Relaxed structures from a DFT study of an O vacancy in a stack of monoclinic HfO2(001) between TaN(001) electrodes

They can include metastable forms and reference structures, such as a clean host or a free molecule. Learned potentials proposed many of the starting structures, and made any amorphous part.

A periodic cell (Hf60N65O119Ta65), relaxed in r2SCAN:
309
Lattice="11.465 0 0 0.1213 11.555 0 -0.4724 -0.1275 27.6599" pbc="T T T"
Ta 8.784 2.368 0.011
Ta 7.718 6.71 0.031
Ta 5.346 8.234 0.018
Ta 2.769 10.21 0.037
Ta 6.791 11.281 0.004
N 9.126 11.479 0.03
Ta 1.798 3.008 0.08
Ta 5.872 3.849 0.082
Ta 10.337 4.656 0.088
Ta 0.801 7.561 0.116
Ta 9.487 9.138 0.086
N 8.136 4.438 0.157
N 0.988 5.155 0.16
Ta 3.022 5.854 0.231
N 3.053 8.02 0.241
Ta 6.18 1.649 1.976
Ta 10.684 2.64 2.027
Ta 5.816 6.423 2.024
Ta 9.982 7.293 2.016
Ta 4.602 10.73 2.041
Ta 9.243 0.041 2.124
Ta 2.109 0.739 2.106
N 8.395 2.034 2.148
Ta 0.235 9.837 2.066
N 11.394 0.526 2.217
N 1.469 3.016 2.19
Ta 3.593 3.756 2.185
N 6.011 3.99 2.188
N 10.371 4.955 2.201
N 3.885 5.861 2.237
N 7.98 6.599 2.16
N 5.099 8.543 2.17
Ta 7.361 8.841 2.213
N 2.442 10.042 2.194
N 6.904 11.08 2.15
N 4.082 1.445 2.288
Ta 8.236 4.211 2.321
Ta 1.154 5.283 2.29
N 0.62 7.606 2.288
Ta 2.75 7.704 2.279
N 9.509 9.46 2.286
N 4.644 10.518 4.224
N 8.805 0.032 4.341
N 1.964 0.977 4.303
N 6.356 1.82 4.262
N 10.925 2.589 4.294
N 3.937 3.545 4.315
Ta 6.212 3.939 4.339
Ta 10.127 4.541 4.306
N 8.071 5.004 4.269
N 0.653 5.163 4.34
N 5.608 6.237 4.34
Ta 7.773 7.012 4.282
N 9.991 7.312 4.288
Ta 5.356 8.414 4.338
N 7.461 9.245 4.29
N 0.447 9.747 4.28
Ta 11.119 0.419 4.425
Ta 8.56 2.179 4.362
Ta 1.72 3.274 4.361
Ta 3.367 5.804 4.368
N 3.019 8.048 4.388
Ta 9.731 9.582 4.414
Ta 2.531 10.372 4.364
Ta 4.238 1.21 4.485
Ta 0.759 7.34 4.464
Ta 6.698 11.225 4.45
Ta 8.178 4.317 6.269
N 10.36 4.644 6.425
Ta 1.042 5.204 6.433
N 8.012 6.67 6.424
Ta 7.274 8.777 6.363
Ta 0.128 10.061 6.449
N 0.251 0.672 6.491
Ta 2.339 0.818 6.496
Ta 10.579 2.458 6.516
N 1.478 3.046 6.48
Ta 3.593 3.871 6.47
N 6 4.05 6.502
N 3.802 6 6.524
Ta 10.13 6.906 6.499
Ta 2.701 7.805 6.501
N 0.566 7.996 6.493
N 4.992 8.456 6.489
N 9.483 9.282 6.51
N 2.467 10.126 6.478
Ta 4.76 10.619 6.483
N 7.029 10.985 6.541
Ta 8.99 0.013 6.583
Ta 6.299 1.611 6.56
N 4.206 1.89 6.572
N 8.37 2.221 6.633
Ta 5.82 6.349 6.623
Ta 11.179 0.523 8.534
N 8.153 4.452 8.49
Ta 10.191 4.976 8.523
Ta 3.034 5.844 8.528
Ta 0.609 7.228 8.503
Ta 4.345 0.915 8.561
Ta 1.925 3.197 8.572
N 3.885 3.82 8.603
Ta 6.048 4.232 8.627
Ta 7.728 6.619 8.639
N 9.905 7.165 8.65
Ta 5.434 8.363 8.57
N 7.413 8.853 8.569
Ta 9.606 9.48 8.593
N 0.161 9.809 8.61
Ta 2.164 10.372 8.567
N 4.737 10.369 8.604
Ta 6.916 11.085 8.643
N 2.103 1.014 8.665
Ta 8.491 1.933 8.723
N 2.643 8.115 8.736
N 6.325 1.766 8.844
N 10.515 2.728 8.758
N 0.951 5.081 8.755
N 5.459 6.231 8.926
N 9.112 11.506 8.937
O 0.028 1.263 10.636
O 10.077 5.036 10.573
O 0.442 7.399 10.643
O 5.145 8.249 10.621
O 9.501 8.932 10.647
O 1.758 10.193 10.626
O 4.223 0.094 10.69
O 2.392 3.075 10.665
O 6.344 4.205 10.73
O 3.153 6.159 10.697
O 6.893 10.695 10.662
Hf 2.289 8.145 10.814
O 7.709 6.698 10.85
Hf 10.514 3.092 11.006
Hf 5.762 6.213 11.133
Hf 9.951 6.953 11.438
Hf 3.408 1.613 11.571
Hf 5.109 10.02 11.624
Hf 7.182 2.59 11.707
Hf 8.447 10.111 11.817
Hf 2.507 4.685 11.941
Hf 0.545 11.337 11.88
O 5.219 2.177 12.193
O 0.526 4.319 12.232
O 9.985 11.272 12.191
O 3.362 9.04 12.311
O 9.179 2.803 12.605
O 4.475 5.021 12.716
O 2.182 0.479 12.753
O 6.742 9.659 12.944
O 7.547 0.659 13.007
O 9.723 5.532 13.114
O 5.676 7.187 13.068
O 2.976 2.96 13.217
O 9.036 8.407 13.166
O 0.843 9.729 13.177
O -0.054 1.223 13.539
O 6.907 3.667 13.459
O 2.197 6.027 13.493
O 4.627 10.898 13.471
Hf 0.149 5.564 13.925
Hf 9.41 0.943 13.954
Hf 4.913 3.293 14.018
Hf 2.729 10.114 14.007
Hf 7.214 7.914 14.127
Hf 8.634 4.303 14.341
Hf 4.061 6.526 14.316
Hf 10.902 8.77 14.302
Hf 6.385 11.277 14.448
Hf 1.611 1.922 14.463
O 9.892 10.625 14.707
O 7.718 6.09 14.811
O 3.261 8.369 14.835
O 5.431 1.541 14.895
O 0.774 3.742 14.855
O 9.483 2.571 15.329
O 0.355 7.181 15.341
O 2.581 0.254 15.39
O 4.964 4.905 15.356
O 7.237 9.533 15.428
O 7.947 0.519 15.677
O 3.41 2.826 15.748
O 10.268 5.105 15.66
O 5.739 7.449 15.709
O 1.218 9.71 15.676
O 9.759 8.479 16.104
O 7.509 3.931 16.193
O 2.975 6.21 16.163
O 5.268 10.877 16.212
O 0.62 1.613 16.275
Hf 11.182 3.436 16.624
Hf 6.611 5.735 16.632
Hf 2.066 8.027 16.586
Hf 8.967 10.359 16.587
Hf 4.274 1.154 16.668
Hf 7.994 2.156 17.04
Hf 10.332 6.741 17.005
Hf 1.26 11.336 17.027
Hf 3.435 4.461 17.063
Hf 5.782 9.085 17.057
O 8.335 6.406 17.443
O 10.701 11.086 17.355
O 6.014 1.774 17.524
O 1.449 4.094 17.489
O 3.783 8.732 17.452
O 3.001 0.105 18.02
O 9.89 2.403 18.014
O 5.334 4.727 18.028
O 0.761 7.025 17.963
O 7.672 9.351 17.974
O 1.508 9.487 18.248
O 8.311 0.265 18.275
O 10.631 4.858 18.282
O 6.084 7.182 18.349
O 3.757 2.577 18.387
O 9.966 7.741 18.837
O 0.754 0.829 18.927
O 7.64 3.196 18.895
O 3.069 5.514 18.873
O 5.409 10.153 18.87
Hf 10.213 0.533 19.223
Hf 3.398 9.799 19.222
Hf 5.641 2.865 19.333
Hf 1.053 5.175 19.274
Hf 7.974 7.451 19.259
Hf 0.241 8.463 19.609
Hf 7.142 10.849 19.623
Hf 2.46 1.601 19.738
Hf 9.395 3.844 19.683
Hf 4.808 6.142 19.714
O 10.632 10.194 19.886
O 8.476 5.65 20.116
O 3.947 7.989 20.08
O 6.193 1.131 20.219
O 1.569 3.435 20.205
O 7.986 9.151 20.514
O 3.372 -0.096 20.63
O 1.135 6.807 20.58
O 10.282 2.16 20.674
O 5.713 4.483 20.689
O 1.929 9.388 20.782
O 8.71 0.132 20.896
O 10.976 4.742 20.893
O 6.533 7.017 21.029
O 4.186 2.471 21.075
O 3.636 5.789 21.511
O 10.665 8.159 21.505
O 6.089 10.565 21.495
O 1.475 1.324 21.569
O 8.277 3.46 21.638
Hf 2.758 7.648 21.791
Hf 9.721 9.922 21.789
Hf 0.417 3.073 21.945
Hf 7.416 5.273 21.922
Hf 5.102 0.832 22.036
Hf 6.473 8.768 22.175
Hf 2.075 11.002 22.183
Hf 8.735 1.597 22.31
O 0.01 10.857 22.308
Hf 10.904 6.323 22.393
Hf 4.217 4.146 22.502
O 4.526 8.209 22.747
O 8.927 6.023 23.003
O 8.325 8.967 23.008
O 6.834 1.381 23.082
O 2.261 3.413 23.08
O 1.527 6.702 23.219
O 3.963 11.24 23.239
O 5.924 5.068 23.294
O 2.283 9.134 23.273
O 10.46 2.033 23.384
O 0.023 4.547 23.354
O 9.192 11.325 23.515
O 4.553 2.257 23.719
O 1.529 0.442 24.117
O 6.168 9.478 24.099
O 10.827 7.179 24.246
Hf 11.047 -0.048 24.313
O 3.583 5.089 24.372
Hf 4.121 9.412 24.41
Hf 1.586 5.019 24.572
Hf 2.722 1.893 24.69
O -0.252 9.676 24.733
Hf 7.964 10.14 24.708
Hf 1.095 8.269 24.762
Hf 6.119 1.878 25.188
Hf 5.31 5.821 25.32
Hf 9.23 6.654 25.323
O 8.215 2.246 25.526
Hf 10.191 2.698 25.531
O 1.252 3.134 25.536
O 7.236 6.385 25.541
O 6.584 -0.105 25.593
O 9.941 4.741 25.636
O 4.588 7.787 25.558
O 5.73 3.826 25.722
O 8.871 8.725 25.679
O 2.477 9.55 25.684
O 1.421 6.552 25.934
N 6.087 1.716 27.455
N 10.567 2.374 27.548
N 5.051 5.909 27.499
N 9.541 6.793 27.472
N -0.126 9.584 27.529
N 4.363 10.507 27.467
N 1.581 0.704 27.555
Ta 3.811 1.254 27.569
N 3.34 3.503 27.64
N 6.872 8.816 27.62
Ta 10.707 0.082 27.656

A periodic cell (Hf60N65O119Ta65), relaxed in r2SCAN:
309
Lattice="11.465 0 0 0.1213 11.555 0 -0.4724 -0.1275 27.6599" pbc="T T T"
Ta 7.686 6.744 0.048
Ta 5.31 8.205 0.032
N 7.354 8.934 0.033
Ta 6.798 11.317 0.006
Ta 11.233 0.25 0.133
N 3.775 3.611 0.11
Ta 5.95 3.814 0.072
N 8.2 4.358 0.129
Ta 10.443 4.71 0.063
N 1.046 5.163 0.131
Ta 0.877 7.508 0.089
Ta 9.576 9.269 0.138
N 0.382 9.729 0.068
Ta 2.769 10.209 0.078
Ta 3.062 5.771 0.249
N 3.077 7.965 0.217
Ta 6.274 1.703 1.958
Ta 10.797 2.583 1.983
Ta 5.821 6.375 2.018
Ta 9.211 0.04 2.083
Ta 2.19 0.697 2.13
N 8.521 2.031 2.055
N 1.528 2.998 2.082
Ta 10.019 7.335 2.072
Ta 4.584 10.694 2.066
N 4.158 1.449 2.246
Ta 3.546 3.736 2.231
N 6.039 3.987 2.168
N 10.391 4.912 2.18
N 3.888 5.82 2.231
N 7.995 6.628 2.153
N 5.084 8.508 2.187
Ta 7.312 8.805 2.241
Ta 0.155 9.684 2.205
N 2.407 9.996 2.215
N 6.887 11.096 2.153
N 11.409 0.404 2.273
Ta 8.275 4.154 2.281
Ta 1.164 5.268 2.281
N 0.655 7.538 2.3
Ta 2.776 7.697 2.268
N 9.367 9.475 2.262
N 8.086 4.981 4.229
N 8.846 0.012 4.33
N 1.992 0.978 4.306
N 6.396 1.795 4.252
N 10.941 2.567 4.306
N 3.974 3.521 4.297
Ta 6.248 3.906 4.312
Ta 10.148 4.535 4.304
N 0.687 5.123 4.338
N 5.612 6.208 4.341
Ta 7.771 6.979 4.272
N 10.005 7.235 4.303
N 7.463 9.215 4.311
Ta 9.725 9.507 4.342
N 0.489 9.722 4.344
Ta 2.576 10.361 4.346
N 4.694 10.495 4.251
Ta 11.108 0.385 4.431
Ta 8.591 2.174 4.362
Ta 1.702 3.202 4.383
Ta 3.376 5.792 4.359
N 3.044 8.032 4.401
Ta 5.355 8.382 4.352
Ta 4.276 1.199 4.474
Ta 0.799 7.311 4.484
Ta 6.733 11.212 4.465
Ta 8.2 4.318 6.252
Ta 3.616 3.858 6.411
N 10.387 4.608 6.426
Ta 1.062 5.179 6.44
N 8.029 6.638 6.423
Ta 7.289 8.743 6.376
N 0.286 0.652 6.484
Ta 2.37 0.802 6.492
Ta 10.596 2.422 6.533
N 1.523 3.028 6.506
N 6.028 4.027 6.488
N 3.811 5.992 6.526
Ta 10.147 6.884 6.502
Ta 2.708 7.803 6.514
N 0.575 7.98 6.503
N 5.009 8.447 6.5
N 9.504 9.249 6.491
Ta 0.119 10.054 6.461
N 2.483 10.115 6.489
Ta 4.764 10.61 6.499
N 7.032 10.948 6.549
Ta 8.998 -0.013 6.58
Ta 6.329 1.592 6.552
N 4.233 1.872 6.563
N 8.394 2.209 6.612
Ta 5.832 6.321 6.621
Ta 11.222 0.5 8.537
N 8.17 4.427 8.482
Ta 10.208 4.953 8.52
Ta 3.045 5.816 8.521
Ta 0.62 7.218 8.509
Ta 4.359 0.909 8.567
Ta 1.926 3.202 8.581
N 3.883 3.788 8.554
Ta 6.084 4.218 8.621
Ta 7.741 6.595 8.64
Ta 5.447 8.346 8.575
N 7.429 8.831 8.581
Ta 9.606 9.465 8.592
N 0.169 9.783 8.614
Ta 2.186 10.354 8.578
N 4.742 10.351 8.621
Ta 6.917 11.065 8.644
N 2.124 0.996 8.666
Ta 8.513 1.916 8.714
N 9.916 7.137 8.659
N 2.657 8.094 8.744
N 6.345 1.749 8.832
N 10.539 2.71 8.764
N 0.961 5.072 8.768
N 5.471 6.212 8.924
N 9.124 11.488 8.93
O 0.052 1.255 10.64
O 10.08 5.017 10.573
O 0.455 7.38 10.649
O 5.16 8.232 10.629
O 1.767 10.175 10.636
O 4.234 0.088 10.696
O 2.392 3.074 10.656
O 6.339 4.184 10.72
O 3.17 6.139 10.691
O 9.514 8.915 10.652
O 6.9 10.69 10.664
O 7.716 6.674 10.85
Hf 2.301 8.127 10.818
Hf 10.516 3.077 11.008
Hf 5.767 6.198 11.134
Hf 9.957 6.939 11.43
Hf 3.408 1.605 11.566
Hf 5.115 10.008 11.624
Hf 7.185 2.572 11.708
Hf 8.455 10.098 11.81
Hf 2.506 4.681 11.945
Hf 0.548 11.322 11.878
O 5.216 2.173 12.194
O 0.529 4.314 12.234
O 9.986 11.265 12.189
O 3.371 9.027 12.317
O 9.178 2.796 12.603
O 4.477 5.018 12.716
O 2.184 0.472 12.751
O 6.746 9.658 12.944
O 7.544 0.665 13.011
O 9.724 5.525 13.116
O 5.685 7.178 13.071
O 2.974 2.957 13.21
O 9.035 8.405 13.168
O 0.847 9.725 13.184
O -0.056 1.222 13.533
O 6.907 3.667 13.453
O 2.198 6.032 13.487
O 4.63 10.895 13.471
Hf 0.148 5.563 13.925
Hf 9.411 0.943 13.954
Hf 4.912 3.294 14.015
Hf 2.732 10.114 14.009
Hf 7.216 7.917 14.133
Hf 8.63 4.303 14.341
Hf 4.064 6.53 14.315
Hf 10.896 8.767 14.293
Hf 6.383 11.279 14.448
Hf 1.607 1.921 14.458
O 9.893 10.628 14.711
O 7.722 6.092 14.818
O 3.267 8.373 14.841
O 5.432 1.545 14.898
O 0.771 3.741 14.851
O 9.477 2.574 15.322
O 0.348 7.186 15.332
O 2.579 0.258 15.392
O 4.963 4.908 15.355
O 7.229 9.539 15.43
O 7.947 0.521 15.684
O 3.407 2.83 15.743
O 10.267 5.105 15.668
O 5.738 7.452 15.715
O 1.22 9.712 15.683
O 9.738 8.475 16.085
O 7.503 3.934 16.193
O 2.973 6.216 16.158
O 5.261 10.885 16.213
O 0.61 1.613 16.268
Hf 11.184 3.442 16.626
Hf 6.611 5.74 16.636
Hf 2.068 8.033 16.589
Hf 8.963 10.36 16.587
Hf 4.27 1.161 16.669
Hf 7.991 2.162 17.039
Hf 10.326 6.752 16.998
Hf 1.255 11.341 17.027
Hf 3.435 4.467 17.056
Hf 5.771 9.093 17.061
O 10.695 11.071 17.369
O 6.011 1.785 17.529
O 1.446 4.116 17.477
O 8.333 6.402 17.457
O 3.775 8.74 17.464
O 0.746 7.038 17.945
O 2.993 0.116 18.027
O 9.882 2.419 18
O 5.332 4.738 18.029
O 7.661 9.366 17.975
O 8.308 0.276 18.29
O 10.635 4.872 18.307
O 1.507 9.5 18.259
O 3.748 2.585 18.38
O 6.082 7.199 18.354
O 9.954 7.797 18.807
O 0.741 0.846 18.907
O 7.64 3.214 18.905
O 3.068 5.526 18.863
O 5.397 10.168 18.872
Hf 10.207 0.55 19.223
Hf 3.387 9.815 19.242
Hf 5.631 2.878 19.331
Hf 1.06 5.194 19.273
Hf 7.973 7.471 19.263
Hf 0.229 8.48 19.6
Hf 7.131 10.853 19.628
Hf 2.444 1.606 19.73
Hf 9.39 3.863 19.686
Hf 4.797 6.169 19.714
O 10.667 10.239 19.947
O 8.499 5.681 20.136
O 3.926 8.009 20.087
O 6.187 1.144 20.222
O 1.539 3.43 20.172
O 1.15 6.851 20.53
O 7.966 9.161 20.52
O 10.249 2.178 20.642
O 3.355 -0.077 20.652
O 5.7 4.5 20.692
O 1.909 9.417 20.81
O 8.697 0.121 20.926
O 11.003 4.769 20.956
O 6.52 7.029 21.029
O 4.166 2.487 21.056
O 3.626 5.821 21.496
O 10.608 8.139 21.468
O 6.054 10.571 21.491
O 1.416 1.318 21.552
O 8.276 3.488 21.657
Hf 2.719 7.664 21.8
Hf 9.741 9.94 21.826
Hf 7.413 5.302 21.929
Hf 5.053 0.834 22.016
Hf 0.429 3.097 21.951
Hf 6.449 8.78 22.174
Hf 2.034 11.018 22.234
Hf 8.691 1.607 22.293
Hf 10.851 6.358 22.43
Hf 4.225 4.183 22.471
O -0.006 10.799 22.466
O 4.498 8.221 22.738
O 2.226 3.529 22.981
O 8.894 6.068 23.031
O 8.31 9.017 23.022
O 6.791 1.378 23.051
O 1.427 6.663 23.157
O 10.471 2.035 23.286
O 5.937 5.08 23.294
O 2.244 9.122 23.312
O 3.927 11.261 23.262
O -0.135 4.492 23.527
O 9.174 11.412 23.593
O 4.53 2.297 23.694
O 1.51 0.534 24.125
O 6.132 9.486 24.093
O 10.751 7.402 24.194
O 3.61 5.148 24.326
Hf 11.008 0.148 24.433
Hf 4.086 9.412 24.418
Hf 1.626 5.072 24.525
Hf 2.77 1.918 24.721
Hf 7.893 10.222 24.685
Hf 1.012 8.372 24.856
O -0.195 9.901 25.011
Hf 6.148 1.938 25.141
Hf 10.166 3.141 25.161
O 8.206 2.437 25.345
Hf 5.321 5.852 25.325
Hf 9.197 6.901 25.366
O 1.378 3.215 25.498
O 6.532 -0.044 25.556
O 7.229 6.487 25.55
O 4.585 7.803 25.571
O 5.697 3.852 25.711
O 9.842 5.021 25.703
O 8.869 8.93 25.741
O 2.499 9.602 25.71
O 1.394 6.553 25.889
N 10.692 1.376 26.168
N 6.181 1.726 27.431
Ta 8.498 2.208 27.493
N 5.066 5.881 27.491
N 9.514 6.959 27.53
N 4.368 10.519 27.522
N 1.601 0.679 27.62
Ta 3.878 1.301 27.604
Ta 0.782 2.767 27.559
N 8.657 11.356 27.61

A periodic cell (Hf60N65O119Ta65), relaxed in r2SCAN:
309
Lattice="11.465 0 0 0.1213 11.555 0 -0.4724 -0.1275 27.6599" pbc="T T T"
Ta 7.699 6.727 0.045
Ta 5.322 8.209 0.034
N 7.35 8.929 0.019
N 0.38 9.717 0.045
Ta 6.797 11.323 0.002
Ta 11.232 0.236 0.137
N 3.78 3.612 0.106
Ta 5.947 3.811 0.071
N 8.2 4.358 0.128
Ta 10.442 4.706 0.062
N 1.045 5.159 0.131
Ta 0.883 7.511 0.105
Ta 9.528 9.235 0.138
Ta 2.777 10.199 0.077
Ta 3.057 5.782 0.242
N 3.09 7.972 0.215
Ta 6.27 1.7 1.959
Ta 10.796 2.579 1.983
Ta 5.823 6.374 2.021
Ta 9.214 0.042 2.083
Ta 2.192 0.691 2.128
N 8.515 2.03 2.051
N 1.529 2.994 2.081
Ta 10.004 7.326 2.063
Ta 4.59 10.689 2.065
N 6.89 11.091 2.149
N 4.155 1.447 2.243
Ta 3.546 3.741 2.226
N 6.035 3.986 2.166
N 10.39 4.902 2.181
N 3.885 5.826 2.228
N 7.993 6.604 2.155
N 5.094 8.506 2.187
Ta 7.336 8.805 2.237
Ta 0.164 9.687 2.188
N 2.411 9.991 2.213
N 11.414 0.403 2.273
Ta 8.271 4.154 2.283
Ta 1.163 5.259 2.282
N 0.637 7.527 2.306
Ta 2.764 7.703 2.263
N 9.389 9.477 2.283
N 8.085 4.978 4.233
N 8.84 0.013 4.33
N 1.99 0.974 4.306
N 6.393 1.794 4.253
N 10.944 2.566 4.307
N 3.971 3.519 4.292
Ta 6.245 3.905 4.311
Ta 10.146 4.53 4.304
N 0.682 5.119 4.34
N 5.611 6.203 4.339
Ta 7.775 6.979 4.272
N 10.002 7.243 4.304
N 7.46 9.213 4.31
N 0.484 9.717 4.337
Ta 2.571 10.358 4.343
N 4.687 10.487 4.251
Ta 11.109 0.381 4.426
Ta 8.588 2.171 4.359
Ta 1.7 3.2 4.385
Ta 3.374 5.792 4.355
N 3.039 8.027 4.397
Ta 5.356 8.377 4.352
Ta 9.726 9.521 4.367
Ta 4.274 1.193 4.471
Ta 0.795 7.305 4.481
Ta 6.726 11.208 4.46
Ta 8.198 4.312 6.252
Ta 3.613 3.855 6.409
N 10.383 4.607 6.426
Ta 1.058 5.177 6.441
N 8.027 6.639 6.422
Ta 7.281 8.742 6.379
N 0.284 0.649 6.481
Ta 2.368 0.796 6.492
Ta 10.594 2.419 6.53
N 1.52 3.026 6.505
N 6.025 4.023 6.487
N 3.808 5.988 6.524
Ta 10.145 6.883 6.502
Ta 2.707 7.8 6.511
N 0.574 7.976 6.501
N 5.002 8.441 6.497
N 9.497 9.25 6.498
Ta 0.12 10.048 6.461
N 2.48 10.111 6.486
Ta 4.764 10.607 6.497
N 7.031 10.949 6.545
Ta 8.996 -0.013 6.581
Ta 6.325 1.589 6.552
N 4.228 1.869 6.558
N 8.391 2.205 6.613
Ta 5.829 6.318 6.62
Ta 11.218 0.498 8.534
N 8.168 4.424 8.482
Ta 10.206 4.952 8.52
Ta 3.044 5.814 8.52
Ta 0.618 7.216 8.508
Ta 4.357 0.907 8.564
Ta 1.926 3.2 8.579
N 3.882 3.785 8.551
Ta 6.081 4.217 8.62
Ta 7.739 6.592 8.639
Ta 5.442 8.345 8.572
N 7.426 8.828 8.582
Ta 9.603 9.461 8.593
N 0.166 9.78 8.614
N 4.74 10.35 8.619
Ta 2.182 10.352 8.577
Ta 6.917 11.063 8.643
N 2.122 0.994 8.665
Ta 8.511 1.914 8.714
N 9.914 7.136 8.66
N 2.658 8.092 8.744
N 6.343 1.748 8.832
N 10.534 2.707 8.763
N 0.958 5.069 8.768
N 5.467 6.211 8.924
N 9.123 11.487 8.931
O 0.052 1.257 10.639
O 10.078 5.015 10.572
O 0.453 7.378 10.649
O 5.159 8.231 10.627
O 1.767 10.173 10.634
O 4.234 0.088 10.694
O 2.392 3.072 10.655
O 6.337 4.183 10.719
O 3.168 6.137 10.69
O 9.512 8.915 10.653
O 6.899 10.689 10.663
O 7.715 6.673 10.849
Hf 2.3 8.125 10.817
Hf 10.516 3.077 11.011
Hf 5.766 6.198 11.132
Hf 9.955 6.938 11.429
Hf 3.407 1.604 11.566
Hf 5.114 10.007 11.623
Hf 7.183 2.572 11.707
Hf 8.453 10.098 11.812
Hf 2.505 4.68 11.944
Hf 0.547 11.322 11.875
O 5.215 2.172 12.194
O 0.527 4.312 12.234
O 9.985 11.266 12.188
O 3.37 9.026 12.317
O 9.176 2.795 12.602
O 4.475 5.017 12.716
O 2.182 0.471 12.75
O 6.744 9.657 12.944
O 7.543 0.663 13.01
O 9.723 5.524 13.115
O 5.683 7.177 13.071
O 2.973 2.956 13.21
O 9.033 8.405 13.169
O 0.845 9.724 13.183
O -0.057 1.222 13.532
O 6.906 3.666 13.453
O 2.196 6.032 13.486
O 4.628 10.895 13.469
Hf 0.147 5.563 13.925
Hf 9.41 0.943 13.953
Hf 4.91 3.294 14.014
Hf 2.731 10.114 14.007
Hf 7.214 7.916 14.133
Hf 8.628 4.303 14.341
Hf 4.062 6.53 14.314
Hf 10.895 8.767 14.294
Hf 6.381 11.279 14.447
Hf 1.605 1.921 14.458
O 9.891 10.628 14.71
O 7.721 6.092 14.818
O 3.265 8.373 14.84
O 5.431 1.544 14.898
O 0.77 3.741 14.851
O 9.476 2.574 15.322
O 0.347 7.186 15.332
O 2.578 0.258 15.391
O 4.962 4.908 15.354
O 7.228 9.539 15.429
O 7.946 0.521 15.684
O 3.406 2.831 15.742
O 10.266 5.106 15.668
O 5.737 7.452 15.714
O 1.219 9.712 15.682
O 9.739 8.476 16.087
O 7.502 3.935 16.193
O 2.972 6.216 16.157
O 5.26 10.885 16.212
O 0.609 1.614 16.268
Hf 11.184 3.443 16.625
Hf 6.611 5.741 16.636
Hf 2.067 8.034 16.588
Hf 8.962 10.361 16.587
Hf 4.27 1.162 16.668
Hf 7.991 2.163 17.039
Hf 10.325 6.753 16.998
Hf 1.255 11.341 17.027
Hf 3.434 4.468 17.055
Hf 5.771 9.094 17.06
O 10.694 11.074 17.368
O 6.01 1.786 17.528
O 1.445 4.116 17.477
O 8.332 6.403 17.457
O 3.774 8.741 17.463
O 0.746 7.04 17.946
O 2.993 0.117 18.026
O 9.882 2.419 18
O 5.332 4.739 18.029
O 7.661 9.367 17.975
O 8.308 0.277 18.29
O 10.634 4.873 18.306
O 1.506 9.5 18.258
O 3.748 2.587 18.379
O 6.082 7.199 18.354
O 9.955 7.795 18.81
O 0.741 0.847 18.908
O 7.639 3.215 18.905
O 3.068 5.528 18.863
O 5.397 10.169 18.871
Hf 10.207 0.552 19.223
Hf 3.386 9.817 19.24
Hf 5.63 2.879 19.33
Hf 1.06 5.195 19.272
Hf 7.973 7.471 19.263
Hf 0.229 8.481 19.6
Hf 7.131 10.854 19.627
Hf 2.445 1.608 19.729
Hf 9.39 3.864 19.686
Hf 4.798 6.169 19.712
O 10.664 10.239 19.945
O 8.498 5.682 20.137
O 3.927 8.01 20.085
O 6.186 1.145 20.221
O 1.54 3.433 20.173
O 1.148 6.851 20.533
O 7.966 9.162 20.52
O 10.25 2.179 20.642
O 3.354 -0.075 20.65
O 5.701 4.501 20.692
O 1.91 9.418 20.808
O 8.697 0.123 20.926
O 11.002 4.77 20.956
O 6.52 7.031 21.03
O 4.166 2.489 21.055
O 3.625 5.821 21.495
O 10.612 8.144 21.473
O 6.053 10.572 21.49
O 1.421 1.323 21.553
O 8.277 3.49 21.658
Hf 2.722 7.665 21.797
Hf 9.743 9.944 21.825
Hf 7.412 5.302 21.93
Hf 5.053 0.835 22.015
Hf 0.43 3.099 21.951
Hf 6.451 8.782 22.173
Hf 2.034 11.022 22.231
Hf 8.693 1.608 22.295
Hf 10.854 6.358 22.428
Hf 4.224 4.184 22.472
O -0.006 10.811 22.458
O 4.499 8.224 22.738
O 6.792 1.38 23.049
O 2.227 3.529 22.987
O 8.894 6.07 23.033
O 8.311 9.019 23.021
O 1.431 6.668 23.161
O 10.476 2.034 23.288
O 5.935 5.08 23.294
O 2.245 9.125 23.306
O 3.926 11.263 23.261
O -0.131 4.496 23.524
O 9.175 11.414 23.594
O 4.53 2.298 23.693
O 1.51 0.532 24.128
O 6.134 9.491 24.092
O 10.756 7.388 24.2
O 3.607 5.15 24.326
Hf 11.008 0.145 24.435
Hf 4.09 9.413 24.417
Hf 1.623 5.074 24.534
Hf 2.768 1.92 24.719
Hf 7.897 10.221 24.687
Hf 1.02 8.373 24.838
O -0.202 9.886 24.983
Hf 6.148 1.939 25.139
Hf 10.171 3.135 25.164
O 8.205 2.44 25.342
Hf 5.316 5.851 25.328
Hf 9.192 6.89 25.355
O 1.366 3.211 25.495
O 7.226 6.477 25.548
O 6.539 -0.041 25.556
O 4.587 7.805 25.57
O 5.693 3.852 25.711
O 9.846 5.014 25.7
O 8.866 8.916 25.734
O 2.496 9.598 25.706
O 1.39 6.567 25.891
N 10.68 1.367 26.172
N 6.177 1.727 27.431
Ta 8.499 2.209 27.49
N 5.071 5.885 27.495
N 9.522 6.946 27.522
N 4.37 10.518 27.517
N 1.599 0.675 27.622
Ta 3.876 1.298 27.602
Ta 0.778 2.766 27.56
N 8.658 11.342 27.617
